Relaxed structures from a DFT study of gaseous GaMeBr; name: bromo(methyl)gallium

They can include metastable forms and fragments. An ion may have rearranged or come apart. Learned potentials proposed many of the starting structures.

The neutral form of GaMeBr (1 Br, 1 C, 1 Ga and 3 H atoms, doublet), relaxed in ωB97X-D3(BJ):
6
pbc="F F F"
Ga 0.67 0.086 1.219
C -0.118 0.457 -0.575
H -1.197 0.3 -0.5
H 0.299 -0.27 -1.275
H 0.093 1.47 -0.914
Br 0.252 -2.042 2.045

The cation of GaMeBr (1 Br, 1 C, 1 Ga and 3 H atoms, charge +1, singlet), relaxed in ωB97X-D3(BJ):
6
pbc="F F F"
Ga 0.165 -0.647 0.856
C -0.127 0.486 -0.653
H -1.187 0.744 -0.693
H 0.169 -0.051 -1.556
H 0.478 1.386 -0.529
Br 0.502 -1.919 2.575

The anion of GaMeBr (1 Br, 1 C, 1 Ga and 3 H atoms, charge -1, singlet), relaxed in ωB97X-D3(BJ):
6
pbc="F F F"
Ga 0.859 0.46 1.285
C -0.116 0.392 -0.542
H -1.186 0.199 -0.388
H 0.278 -0.434 -1.147
H -0.002 1.329 -1.103
Br 0.167 -1.946 1.895
